Relaxed crystal structures

PdTa2S6 (C2/m), relaxed in r2SCAN+rVV10:
{"group": "C2/m", "cell": {"a": 12.569, "b": 3.273, "c": 9.687, "beta": 114.22}, "sites": [["Pd", "2a", 0, 0, 0], ["Ta", "4i", 0.121, 0.5, 0.3137], ["S", "4i", 0.1939, 0, 0.1788], ["S", "4i", 0.9587, 0, 0.2138], ["S", "4i", 0.155, 0, 0.5205]]}

PdPt2S6 (P-3m1), relaxed in r2SCAN+rVV10:
{"group": "P-3m1", "cell": {"a": 3.549, "c": 15.268}, "sites": [["Pd", "1a", 0, 0, 0], ["Pt", "2c", 0, 0, 0.332], ["S", "2d", "1/3", "2/3", 0.0807], ["S", "2d", "1/3", "2/3", 0.4125], ["S", "2d", "1/3", "2/3", 0.7485]]}

PdPt2S6 (R-3m), relaxed in r2SCAN+rVV10:
{"group": "R-3m", "cell": {"a": 3.539, "c": 47.1}, "sites": [["Pd", "3a", 0, 0, 0], ["Pt", "6c", 0, 0, 0.1082], ["S", "6c", 0, 0, 0.6929], ["S", "6c", 0, 0, 0.4155], ["S", "6c", 0, 0, 0.8013]]}

PdPt2S6 (P3m1), relaxed in r2SCAN+rVV10:
{"group": "P3m1", "cell": {"a": 3.537, "c": 15.753}, "sites": [["Pd", "1c", "2/3", "1/3", 0], ["Pt", "1a", 0, 0, 0.3354], ["Pt", "1a", 0, 0, 0.6629], ["S", "1b", "1/3", "2/3", 0.0789], ["S", "1a", 0, 0, 0.9214], ["S", "1c", "2/3", "1/3", 0.2567], ["S", "1b", "1/3", "2/3", 0.4136], ["S", "1c", "2/3", "1/3", 0.5848], ["S", "1b", "1/3", "2/3", 0.7418]]}

PdPt2S6 (P-3m1), relaxed in r2SCAN+rVV10:
{"group": "P-3m1", "cell": {"a": 3.529, "c": 16.116}, "sites": [["Pd", "1a", 0, 0, 0], ["Pt", "2d", "1/3", "2/3", 0.6712], ["S", "2d", "1/3", "2/3", 0.0773], ["S", "2c", 0, 0, 0.2519], ["S", "2d", "1/3", "2/3", 0.406]]}

PdPS (P2/c), relaxed in r2SCAN+rVV10:
{"group": "P2/c", "cell": {"a": 6.922, "b": 5.684, "c": 5.712, "beta": 91.7}, "sites": [["Pd", "4g", 0.2168, 0.248, 0.1634], ["P", "4g", 0.1587, 0.8706, 0.2837], ["S", "4g", 0.2929, 0.6373, 0.0517]]}
